Relaxed structures: amorphous SiO2/HfO2 with an oxide layer of 50% Pr and 50% Ta

Each slab has the added oxide between SiO2 below and HfO2 above. Learned potentials melted, quenched and relaxed it. DFT then relaxed only its middle, for up to 12 steps.

A slab (Hf24O112Pr4Si24Ta4), relaxed in r2SCAN:
168
Lattice="10.5 0 0 0 10.5 0 0 0 29" pbc="T T F"
O 6.88 1.986 5.062
O 9.453 3.037 5.052
O 0.9 5.006 5.155
O 8.8 5.603 5.276
O 7.811 8.13 5.297
O 8.746 0.333 5.435
O 3.539 5.602 5.453
Si 8.409 1.913 5.638
O 6.226 5.941 5.555
O 4.389 0.881 5.714
Si 9.922 4.499 5.672
O 1.839 7.519 5.666
O 4.967 3.49 5.761
Si 2.026 5.938 5.919
Si 7.684 6.596 5.898
Si 5.539 1.998 5.985
O 10.185 8.838 5.984
Si 8.664 9.329 6.045
O 2.057 10.131 5.966
Si 4.941 5.082 6.072
Si 1.22 8.806 6.409
Si 3.386 0.126 6.756
O 8.416 2.32 7.209
O 10.035 4.465 7.301
O 3.985 9.291 7.442
O 5.978 1.661 7.531
O 1.813 5.718 7.52
O 7.998 6.759 7.513
O 8.048 9.364 7.565
O 4.933 5.23 7.675
O 3.024 1.074 7.999
O 1.264 8.725 8.03
O 1.68 3.224 8.098
Si 0.859 4.606 8.215
O 5.887 7.891 8.224
Si 7.259 2.281 8.324
Si 7.469 8.053 8.365
Si 4.512 8.521 8.743
Si 2.733 2.326 8.932
O 6.655 3.675 8.962
Si 5.154 4.343 9.018
O 4.092 3.145 9.154
O 3.532 7.337 9.203
O 8.008 1.449 9.506
Si 0.731 8.971 9.524
O 10.206 10.246 9.469
O 0.458 4.949 9.709
O 4.761 9.571 9.929
O 7.763 8.256 9.978
O 0.145 7.551 10.067
Si 9.258 0.794 10.309
O 4.802 5.309 10.294
O 2.183 1.824 10.365
Si 3.742 6.51 10.578
O 1.903 9.284 10.598
Si 0.663 6.164 10.752
O 10.185 1.931 11.031
O 2.268 6.118 11.126
Si 7.729 9.011 11.436
O 8.588 10.365 11.441
Si 4.752 9.142 11.482
Si 1.197 1.81 11.645
O 4.439 7.538 11.638
O 10.255 5.841 12
O 6.237 9.423 11.993
Si 2.105 9.567 12.194
O 3.68 9.983 12.306
O 1.185 0.389 12.492
O 1.794 2.844 12.742
O 7.722 4.917 12.744
O 8.149 8.21 12.761
Si 9.227 5.281 13.128
O 1.782 8.421 13.235
O 4.746 2.874 13.607
O 9.972 4.067 13.892
Ta 3.041 2.922 14.215
O 9.159 6.549 14.196
Pr 6.269 4.485 14.399
Ta 7.011 8.331 14.359
O 5.915 6.907 14.502
O 3.132 0.835 14.659
O 3.128 4.751 14.662
O 5.896 9.775 14.761
Pr 2.322 6.997 14.948
Pr 0.908 0.07 15.396
O 7.721 3.052 15.391
O 0.378 8.249 15.609
Hf 9.62 3.566 15.775
Hf 4.423 0 15.916
O 9.89 1.634 15.862
O 8.017 8.44 15.935
O 2.068 2.563 16
Ta 9.638 6.876 16.001
O 0.433 5.506 16.087
O 3.076 8.971 16.137
O 8.221 5.41 16.308
O 4.758 1.997 16.501
Pr 7.373 1.825 17.288
Ta 3.165 2.423 17.577
O 6.025 10.263 17.699
O 4.01 4.13 17.751
O 0.912 10.159 17.759
O 3.437 0.36 17.864
O 3.772 7.082 17.935
O 9.104 7.266 17.897
O 9.221 3.488 17.958
O 6.543 3.854 18.06
O 1.299 7.131 18.101
O 6.559 7.125 18.134
Hf 2.486 8.86 18.196
O 8.699 0.207 18.297
O 1.629 3.635 18.285
Hf 7.767 5.411 18.296
Hf 7.684 8.905 18.322
Hf 2.587 5.495 18.504
Hf 10.342 10.479 19.439
Hf 4.985 0.265 19.469
O 3.85 2.146 19.461
Hf 0.01 3.71 19.48
Hf 5.096 7.205 19.526
Hf 5.217 3.745 19.557
Hf 10.35 7.17 19.571
O 3.911 8.988 19.641
O 9.223 5.424 19.698
O 9.113 8.788 19.824
O 0.57 1.826 19.94
O 6.329 1.859 19.912
O 3.925 5.452 19.94
O 1.191 5.44 20.027
O 6.444 5.451 20.041
O 1.194 8.907 19.986
O 6.412 8.996 19.964
O 5.22 0.168 21.664
O 10.469 0.165 21.66
O 5.219 3.665 21.664
O 10.468 3.66 21.656
O 5.219 7.165 21.663
O 10.467 7.164 21.656
O 2.499 0.164 21.855
O 7.749 0.17 21.858
O 2.499 3.667 21.851
O 7.748 3.667 21.858
O 2.498 7.165 21.856
O 7.748 7.168 21.863
Hf 1.384 1.914 22.137
Hf 6.633 1.918 22.147
Hf 1.386 5.413 22.138
Hf 6.636 5.417 22.148
Hf 1.386 8.915 22.14
Hf 6.637 8.919 22.146
Hf 3.972 0.165 23.247
Hf 9.223 0.167 23.247
Hf 3.97 3.665 23.247
Hf 9.224 3.665 23.245
Hf 3.972 7.164 23.248
Hf 9.226 7.165 23.248
O 0.021 1.916 23.616
O 5.269 1.915 23.624
O 0.022 5.413 23.613
O 5.27 5.416 23.622
O 0.022 8.91 23.616
O 5.27 8.915 23.619
O 2.827 1.917 23.663
O 8.078 1.918 23.672
O 2.827 5.415 23.668
O 8.08 5.416 23.674
O 2.827 8.916 23.669
O 8.08 8.921 23.673

A slab (Hf24O112Pr4Si24Ta4), relaxed in r2SCAN:
168
Lattice="10.5 0 0 0 10.5 0 0 0 30" pbc="T T F"
O 8.882 0.385 5.138
O 0.942 1.291 5.231
O 6.196 0.616 5.45
O 3.593 0.827 5.365
O 0.524 9.231 5.36
O 0.556 6.672 5.592
Si 10.387 0.167 5.717
O 7.774 2.646 5.931
O 2.601 3.229 5.873
Si 7.65 1.052 5.983
Si 2.325 1.642 5.974
O 9.667 4.363 6.089
O 2.803 8.039 6.096
Si 1.197 8.036 6.213
Si 4.857 0.524 6.348
O 5.389 7.23 6.28
O 7.023 5.058 6.353
Si 8.195 3.984 6.71
O 4.294 5.002 6.684
Si 0.125 5.529 6.658
Si 5.708 5.776 6.941
Si 4.173 8.086 6.957
O 4.696 9.592 7.05
Si 2.924 4.26 7.088
O 10.269 0.291 7.328
O 1.544 5.079 7.318
O 7.701 0.554 7.535
O 2.305 1.253 7.577
O 4.858 1.587 7.606
O 9.619 6.216 7.752
O 0.794 8.129 7.81
O 8.791 8.791 8.232
Si 8.999 10.402 8.238
O 8.339 3.732 8.306
Si 3.509 1.893 8.483
O 3.242 3.494 8.493
O 5.988 5.991 8.529
O 3.883 7.493 8.451
Si 9.894 7.629 8.489
Si 5.078 7.021 9.441
O 9.146 0.435 9.765
Si 8.379 4.397 9.814
O 3.776 1.219 9.913
O 10.303 7.247 9.997
O 5.963 8.209 10.04
O 7.809 5.833 10.173
O 9.923 4.549 10.4
O 4.574 6.189 10.743
O 7.566 3.316 10.765
Si 10.399 5.989 11.028
Si 9.371 0.219 11.345
Si 4.07 1.464 11.476
O 1.369 5.793 11.618
O 5.178 2.676 11.654
Pr 6.845 7.081 11.718
O 9.18 9.119 11.654
O 0.316 0.785 11.806
Pr 3.287 4.756 11.919
O 2.706 2.162 11.991
Si 6.578 3.446 12.015
O 4.518 0.162 12.299
O 8.251 0.89 12.323
O 9.43 6.612 12.281
O 6.172 4.912 12.576
Si 9.745 8.13 12.809
O 0.766 8.388 13.155
Ta 1.169 1.786 13.258
O 7.313 2.957 13.421
Si 8.354 1.697 13.74
Si 4.646 9.863 13.724
O 3.628 8.628 13.822
O 6.2 9.24 13.757
O 9.903 2.169 13.915
O 1.89 3.482 13.903
O 3.169 5.765 14.145
O 8.767 8.406 14.108
O 1.775 0.542 14.395
Hf 2.03 7.506 14.373
O 6.718 6.812 14.47
O 4.949 3.673 14.689
Si 7.213 8.34 14.697
Hf 6.846 4.808 14.754
O 8.815 4.752 14.795
O 4.416 0.391 14.972
O 7.796 1.037 15.069
O 0.575 6.307 15.106
Ta 3.268 4.099 15.207
Si 9.905 5.427 15.784
O 1.696 8.75 15.951
O 2.641 2.461 16.224
O 7.376 8.91 16.178
Hf 2.651 10.464 16.271
O 0.216 4.139 16.524
Pr 6.253 0.468 16.65
O 6.712 4.803 16.718
O 9.096 6.504 16.72
O 3.587 4.971 16.835
Pr 9.75 8.855 16.841
O 0.751 0.872 16.968
O 4.418 9.435 16.982
Ta 1.024 2.664 17.386
O 5.408 2.496 17.944
Hf 7.412 6.294 18.224
O 5.544 7.231 18.242
O 8.051 1.29 18.281
O 8.651 4.6 18.402
Ta 3.938 8.172 18.407
O 2.52 9.798 18.397
Hf 7.257 3.174 18.529
Hf 4.349 4.16 18.472
O 2.645 6.816 18.512
O 8.393 8.066 18.518
O 2.493 3.05 18.624
O 0.021 2.785 19.101
O 6.117 4.732 19.235
O 10.313 9.806 19.168
O 0.009 6.406 19.565
Hf 9.275 0.97 19.988
Hf 9.568 4.706 20.179
Hf 9.503 8.165 20.181
O 3.552 4.72 20.286
O 3.843 8.469 20.257
Hf 2.003 9.995 20.316
O 8.082 2.912 20.411
O 8.069 6.329 20.404
Hf 1.926 6.354 20.371
O 3.366 1.186 20.465
Hf 1.934 2.73 20.547
O 8.161 9.892 20.603
O 0.79 1.073 20.782
O 1.12 8.219 20.829
O 1.006 4.549 20.877
O 5.501 2.926 21.642
O 5.498 6.459 21.701
O 5.523 9.954 21.697
O 8.953 1.248 22.113
O 8.948 4.653 22.136
Hf 4.524 1.17 22.198
Hf 4.564 4.699 22.186
O 3.007 6.482 22.187
O 8.945 8.074 22.155
O 3.021 9.879 22.247
O 3.04 2.985 22.259
Hf 4.582 8.213 22.262
Hf 7.449 2.931 22.504
Hf 7.449 6.434 22.503
Hf 7.449 9.932 22.507
O 6.559 1.182 23.129
O 6.561 4.682 23.122
O 6.558 8.182 23.13
O 0.534 2.922 23.16
O 0.533 6.427 23.163
O 0.533 9.926 23.172
Hf 9.971 1.18 23.876
Hf 9.973 4.68 23.863
Hf 9.971 8.18 23.872
O 3.611 1.178 24.049
O 3.613 4.682 24.048
Hf 2.285 2.927 24.096
Hf 2.286 6.428 24.099
O 3.615 8.18 24.06
Hf 2.286 9.926 24.102
O 8.757 2.93 24.223
O 8.755 6.424 24.219
O 8.754 9.926 24.229
O 1.246 1.18 24.945
O 1.246 4.675 24.936
O 1.245 8.174 24.944

A slab (Hf24O112Pr4Si24Ta4), relaxed in r2SCAN:
168
Lattice="10.5 0 0 0 10.5 0 0 0 30" pbc="T T F"
O 8.595 2.858 5.386
O 0.786 3.398 5.563
O 10.207 0.818 5.651
O 5.875 2.416 5.708
O 2.65 5.409 5.725
O 3.262 2.797 5.861
O 3.583 8.041 5.935
O 1.741 9.798 5.927
Si 10.053 2.413 5.989
O 4.184 0.282 6.147
Si 7.246 3.088 6.288
Si 2.167 3.931 6.266
O 9.866 8.601 6.345
Si 4.482 1.883 6.392
O 5.073 6.066 6.499
Si 3.532 6.531 6.539
O 7.477 7.368 6.536
Si 3.209 9.513 6.522
Si 0.245 10.005 6.461
O 7.181 4.684 6.57
Si 6.567 6.095 7.073
Si 8.673 8.107 7.369
O 10.048 2.59 7.599
O 7.49 2.323 7.697
O 2.063 4.099 7.9
O 4.572 2.184 7.981
O 2.935 6.519 8.059
O 3.147 9.309 8.125
O 0.291 10.341 8.051
O 8.343 9.506 8.164
Si 8.811 2.454 8.619
O 8.938 7.068 8.638
O 6.499 6.269 8.694
Si 2.335 5.307 8.971
Si 9.527 10.202 9.061
O 5.032 0.003 9.366
O 8.935 3.829 9.41
O 8.97 1.146 9.459
Si 4.757 1.61 9.523
Si 3.967 9.276 9.539
O 0.809 5.364 9.688
Si 7.762 6.758 9.732
O 4.532 7.767 9.801
O 3.487 5.178 10.059
Si 9.935 4.734 10.313
O 3.405 2.029 10.363
O 5.961 2.119 10.519
O 7.278 7.992 10.649
O 9.765 9.737 10.582
O 8.73 5.825 10.741
Si 4.018 6.562 10.781
O 3.223 9.633 10.937
O 8.236 1.681 11.647
O 10.232 3.771 11.595
O 5.245 5.956 11.646
O 2.77 7.102 11.616
Si 9.117 0.293 11.698
Si 3.326 2.233 11.998
Si 6.756 2.264 11.966
O 6.827 3.938 12.189
Si 7.066 8.537 12.213
O 5.568 9.226 12.259
O 4.259 3.502 12.411
Si 4.014 9.77 12.383
O 10.387 0.98 12.46
O 1.847 2.614 12.547
O 8.144 9.789 12.531
Si 5.375 4.646 12.598
O 3.904 0.875 12.664
Si 0.227 2.611 12.683
O 0.256 6.309 12.832
O 7.437 7.367 13.212
Pr 8.668 5.447 13.329
Ta 1.848 7.056 13.343
O 6.444 1.678 13.413
O 3.255 8.937 13.545
O 9.923 3.017 14.019
O 5.529 5.184 14.104
O 2.813 5.68 14.054
O 1.122 8.153 14.706
Pr 8.257 1.228 14.79
O 2.458 0.888 15.222
Ta 4.313 5.641 15.559
O 9.048 5.736 15.563
Hf 3.01 9.295 15.662
O 3.533 3.928 16.02
O 3.55 7.272 15.962
O 8.328 9.772 15.954
Ta 2.409 2.39 16.25
Pr 9.849 7.981 16.281
O 4.699 9.822 16.35
O 8.036 2.887 16.436
O 0.691 2.985 16.741
O 5.727 5.811 16.747
Hf 9.488 4.31 16.819
O 0.626 5.948 17.139
O 1.498 9.332 17.059
Pr 6.631 9.641 17.688
O 2.808 1.805 17.92
O 7.907 7.559 18.205
O 8.181 1.011 18.321
Hf 7.006 2.651 18.335
O 8.054 4.641 18.285
O 5.539 1.242 18.539
Hf 6.447 6.153 18.651
O 5.294 7.842 18.656
O 10.404 7.895 18.695
O 5.544 4.205 18.805
O 10.411 4.273 18.805
O 0.367 0.865 18.907
Ta 1.067 6.103 18.925
Hf 1.238 9.496 18.996
Hf 1.27 2.693 19.148
O 2.421 4.729 19.163
O 2.329 7.471 19.412
O 2.996 9.906 19.767
Hf 9.117 0.821 20.099
Hf 4.311 0.963 20.117
O 7.959 2.701 20.149
Hf 8.898 7.917 20.125
O 7.966 9.627 20.087
Hf 4.147 4.207 20.224
Hf 4.134 8.102 20.188
O 2.84 2.489 20.349
Hf 8.964 4.439 20.275
O 7.796 6.135 20.397
O 4.941 6.132 20.571
O 10.473 6.09 20.586
O 10.467 2.666 20.722
O 10.45 9.559 20.677
O 5.266 9.715 20.724
O 5.303 2.631 20.791
O 4.04 0.888 22.337
O 9.291 0.894 22.331
O 4.036 4.391 22.335
O 9.285 4.393 22.333
O 4.039 7.891 22.338
O 9.288 7.885 22.335
O 1.316 0.886 22.534
O 6.568 0.888 22.524
O 1.314 4.388 22.538
O 6.564 4.388 22.525
O 1.316 7.882 22.536
O 6.565 7.888 22.526
Hf 0.201 2.637 22.819
Hf 5.45 2.637 22.816
Hf 0.199 6.135 22.825
Hf 5.449 6.138 22.815
Hf 0.203 9.635 22.818
Hf 5.449 9.638 22.819
Hf 2.787 0.885 23.923
Hf 8.037 0.888 23.915
Hf 2.788 4.385 23.924
Hf 8.034 4.387 23.916
Hf 2.787 7.884 23.925
Hf 8.035 7.886 23.917
O 1.639 2.636 24.349
O 4.08 2.637 24.289
O 6.887 2.638 24.342
O 9.328 2.64 24.288
O 4.083 6.138 24.292
O 6.888 6.138 24.341
O 9.329 6.137 24.297
O 1.638 9.634 24.348
O 4.081 9.64 24.295
O 6.888 9.638 24.343
O 9.329 9.64 24.285
O 1.64 6.135 24.356

A slab (Hf24O112Pr4Si24Ta4), relaxed in r2SCAN:
168
Lattice="10.5 0 0 0 10.5 0 0 0 29" pbc="T T F"
O 2.804 2.815 5.028
O 8.186 3.61 5.009
O 4.209 0.537 5.239
O 5.684 2.677 5.175
O 0.268 4.088 5.349
O 9.304 6.249 5.265
O 7.726 0.898 5.393
O 0.856 7.983 5.45
Si 4.201 2.12 5.601
Si 7.235 2.443 5.683
Si 9.264 4.665 5.682
O 8.827 8.846 5.692
O 6.186 9.282 5.671
O 3.549 8.567 5.758
Si 1.425 3.113 5.919
Si 9.853 7.605 6.002
Si 4.667 9.713 6.059
Si 7.643 9.903 6.084
O 0.707 1.694 6.313
Si 2.077 8.446 6.434
O 1.689 9.894 7.038
O 4.124 2.274 7.206
O 8.797 4.752 7.237
O 7.365 2.613 7.306
O 1.978 3.761 7.304
Si 0.971 0.713 7.596
O 10.065 7.369 7.628
O 4.688 10.034 7.648
O 2.145 7.383 7.666
O 7.71 10.076 7.695
Si 2.926 2.761 8.173
Si 7.881 3.848 8.223
O 10.11 0.345 8.359
O 1.993 1.491 8.603
Si 0.854 7.152 8.631
O 6.471 4.49 8.777
Si 8.657 10.485 8.968
O 3.781 3.599 9.239
O 0.697 5.63 9.193
Si 4.58 9.841 9.235
O 8.147 1.372 9.658
O 8.995 3.852 9.662
Si 5.064 4.517 9.665
O 0.661 8.292 9.711
O 4.762 8.313 9.676
O 4.412 5.954 9.929
O 5.591 0.434 9.953
O 8.783 9.276 10.089
Si 10.09 5.192 10.309
O 3.347 10.297 10.273
O 9.266 6.603 10.57
Si 9.837 8.167 10.661
Si 8.824 2.314 10.811
Si 4.208 7.283 10.831
O 5.488 3.972 11.098
Si 4.486 0.584 11.183
O 10.151 1.693 11.344
O 2.661 7.445 11.373
O 3.853 1.966 11.64
O 0.314 4.571 11.57
O 7.725 2.888 11.808
O 5.16 7.408 12.144
O 0.069 8.418 12.088
Si 4.495 3.349 12.198
O 3.152 4.261 12.307
O 5.136 10.376 12.46
Si 1.59 7.829 12.603
Pr 0.707 0.656 13.228
Ta 1.521 4.528 13.234
O 1.223 6.411 13.349
Si 7.166 2.952 13.369
O 5.511 3.053 13.4
Ta 5.74 8.824 13.351
O 2.07 9.08 13.459
O 7.511 8.808 13.641
O 0.533 3.108 13.821
O 7.822 4.296 14.055
O 7.675 1.693 14.165
O 2.6 1.113 14.672
O 2.772 4.119 14.833
O 10.009 0.372 15.024
O 5.021 8.999 14.978
O 5.514 5.291 15.15
O 9.089 6.659 15.108
O 3.111 6.987 15.251
Ta 7.333 5.668 15.485
Pr 9.119 2.697 15.71
Pr 2.822 9.151 15.84
Pr 8.675 9.172 15.797
Ta 2.681 2.477 15.921
Hf 3.852 5.553 16.159
O 0.577 7.903 16.242
O 0.328 4.995 16.316
Si 10.224 6.496 16.27
O 6.899 7.331 16.384
O 0.974 2.241 16.621
O 7.869 4.618 16.802
O 4.013 1.77 17.027
O 7.512 1.847 17.193
O 2.9 4.079 17.449
O 7.176 9.727 17.61
O 4.702 6.364 17.812
O 9.55 6.779 17.758
O 4.667 9.733 17.753
Hf 5.888 0.952 17.939
O 2.802 8.059 17.899
O 9.802 9.825 17.923
Hf 5.865 8.075 17.981
O 9.617 2.909 18.14
O 1.795 10.288 18.23
Hf 0.748 4.253 18.28
Hf 0.36 1.163 18.381
Hf 0.756 8.156 18.472
O 5.739 2.874 18.7
O 1.476 6.084 18.68
O 1.657 2.594 19.143
Hf 7.779 2.868 19.211
Hf 3.759 2.956 19.2
Hf 3.285 6.568 19.433
O 7.295 7.898 19.368
Hf 3.322 9.662 19.416
Hf 8.376 9.769 19.43
Hf 8.548 6.237 19.523
O 7.096 0.886 19.638
O 7.334 4.751 19.569
O 4.278 1.008 19.763
O 9.728 0.941 19.947
O 4.122 4.732 19.935
O 10.033 4.808 19.854
O 4.668 8.118 19.855
O 9.785 8.142 19.948
O 1.982 8.228 20.109
O 3.346 2.871 21.556
O 8.597 2.879 21.559
O 3.351 6.377 21.555
O 8.599 6.376 21.561
O 3.349 9.883 21.56
O 8.6 9.876 21.56
O 0.627 6.375 21.749
O 0.624 2.877 21.756
O 5.875 2.874 21.753
O 5.877 6.377 21.757
O 0.626 9.876 21.758
O 5.879 9.877 21.751
Hf 4.76 1.125 22.044
Hf 10.012 1.126 22.044
Hf 4.764 4.625 22.039
Hf 10.011 4.626 22.044
Hf 4.765 8.127 22.041
Hf 10.013 8.125 22.044
Hf 2.098 2.875 23.143
Hf 7.345 2.875 23.143
Hf 2.099 6.374 23.139
Hf 7.349 6.375 23.147
Hf 2.099 9.876 23.145
Hf 7.348 9.876 23.143
O 3.391 1.127 23.519
O 8.64 1.128 23.515
O 3.393 4.625 23.509
O 8.642 4.628 23.519
O 3.393 8.128 23.511
O 8.643 8.126 23.517
O 0.95 1.127 23.571
O 6.199 1.125 23.57
O 0.952 4.628 23.569
O 6.2 4.626 23.568
O 0.952 8.123 23.57
O 6.201 8.129 23.571

A slab (Hf24O112Pr4Si24Ta4), relaxed in r2SCAN:
168
Lattice="10.5 0 0 0 10.5 0 0 0 29" pbc="T T F"
O 7.322 1.73 5.066
O 6.641 9.567 5.145
O 9.236 10.458 5.174
O 7.495 7.1 5.331
O 0.609 8.67 5.29
O 7.77 4.581 5.383
O 1.306 0.767 5.534
Si 7.697 0.242 5.618
O 10.034 6.24 5.597
O 4.83 7.526 5.733
O 2.22 6.694 5.791
Si 0.179 10.134 5.829
Si 6.352 8.117 5.877
O 3.028 2.708 6.004
Si 7.357 3.101 5.972
Si 8.454 5.959 5.973
O 4.219 4.967 6.093
Si 0.727 7.261 6.091
Si 3.73 6.478 6.358
O 5.844 3.1 6.589
Si 1.938 1.7 6.706
Si 4.263 3.494 6.76
O 8.655 2.882 6.901
O 7.672 0.173 7.252
O 0.671 2.4 7.507
O 6.643 8.289 7.46
O 0.143 10.117 7.459
O 8.443 6.073 7.607
O 0.541 7.594 7.692
O 2.887 0.908 7.792
O 3.634 6.554 7.955
Si 9.725 2.888 8.088
Si 7.491 9.409 8.261
O 3.903 3.24 8.353
Si 0.024 8.908 8.54
O 10.012 4.357 8.723
O 8.913 8.825 8.803
Si 3.553 1.77 9
Si 8.948 5.526 9.063
O 9.438 1.836 9.281
O 4.739 0.787 9.435
Si 3.708 5.983 9.518
O 6.991 10.255 9.638
O 6.469 2.644 9.663
O 1.064 9.081 9.705
O 5.151 5.205 9.756
O 7.698 4.905 9.906
O 9.684 6.59 10.037
Si 6.155 1.08 10.126
O 2.589 4.918 10.111
Si 6.312 4.171 10.254
O 2.858 2.211 10.38
O 3.581 7.315 10.43
Si 10.098 1.949 10.761
O 0.626 3.197 10.861
Si 2.192 3.581 10.991
O 0.239 0.499 11.216
Si 0.843 9.509 11.223
Si 9.441 7.062 11.593
O 8.88 2.253 11.747
O 6.092 1.223 11.783
O 7.939 7.503 11.823
Si 3.575 8.232 11.789
O 5.962 3.916 11.874
O 10.4 8.395 11.934
O 4.9 9.085 11.918
O 2.298 9.375 11.932
O 2.696 3.708 12.531
O 9.972 5.83 12.515
Si 5.991 2.519 12.805
O 3.23 7.313 13.071
Pr 6.851 8.983 13.052
O 0.805 2.028 13.455
Pr 4.502 5.377 13.649
Hf 9.287 2.026 13.658
O 8.556 0.116 13.816
O 7.245 2.562 13.837
O 4.763 2.661 13.866
Si 9.987 5.646 14.134
O 5.951 7.142 14.219
Ta 2.404 2.517 14.314
Pr 1.872 9.034 14.466
O 2.853 0.773 14.611
O 9.769 4.03 14.551
O 0.816 6.404 14.698
O 8.693 6.383 14.703
O 2.92 4.534 15.115
O 6.381 4.816 15.298
O 7.504 8.668 15.522
O 10.359 9.336 15.533
O 9.393 1.574 15.702
Ta 7.076 6.587 15.681
Ta 8.724 10.104 15.741
O 1.309 2.696 15.945
Hf 6.42 2.819 15.86
O 2.981 7.733 15.954
O 6.718 0.737 16.11
Hf 1.959 5.906 16.302
Ta 10.119 3.227 16.518
O 0.127 5.041 16.939
O 4.928 2.792 17.03
O 5.711 6.826 17.017
O 8.021 3.286 17.066
O 8.257 6.446 17.476
Hf 4.218 7.968 17.576
O 4.101 10.041 17.666
O 8.489 10.182 17.74
O 3.442 6.052 17.804
Hf 6.276 10.466 17.928
O 1.129 7.002 18.081
O 1.051 9.643 18.216
O 10.128 2.771 18.349
O 2.621 3.037 18.385
Hf 9.873 6.254 18.663
O 6.027 8.644 18.671
O 6.386 1.595 18.995
Hf 4.579 2.998 18.994
Hf 7.97 2.972 19.108
O 6.298 4.175 19.131
Hf 2.672 10.217 19.198
Pr 6.692 6.432 19.332
Hf 9.942 10.061 19.264
Hf 2.407 6.222 19.493
O 0.89 4.959 19.636
O 3.271 8.195 19.617
Hf 1.225 2.912 19.663
O 9.281 8.092 19.703
O 1.129 0.934 19.846
O 8.738 4.849 19.781
O 8.885 1.244 19.912
O 3.817 1.26 19.874
O 3.729 4.749 19.944
O 5.146 2.972 21.472
O 10.397 2.968 21.479
O 5.147 6.469 21.47
O 10.399 6.473 21.477
O 5.148 9.97 21.472
O 10.399 9.97 21.482
O 2.616 2.97 21.663
O 7.871 2.972 21.671
O 2.621 6.471 21.671
O 7.869 6.474 21.666
O 2.62 9.973 21.664
O 7.873 9.97 21.672
Hf 3.736 1.222 21.951
Hf 8.988 1.222 21.963
Hf 3.734 4.72 21.953
Hf 8.984 4.724 21.957
Hf 3.737 8.223 21.951
Hf 8.989 8.221 21.962
Hf 1.15 2.969 23.061
Hf 6.397 2.97 23.058
Hf 1.15 6.47 23.062
Hf 6.397 6.47 23.056
Hf 1.155 9.97 23.063
Hf 6.4 9.969 23.058
O 5.104 1.223 23.425
O 10.356 1.222 23.439
O 5.1 4.721 23.428
O 10.352 4.725 23.43
O 5.104 8.222 23.426
O 10.358 8.22 23.437
O 2.3 1.221 23.48
O 7.545 1.22 23.484
O 2.295 4.717 23.482
O 7.543 4.723 23.481
O 2.301 8.224 23.481
O 7.546 8.219 23.485
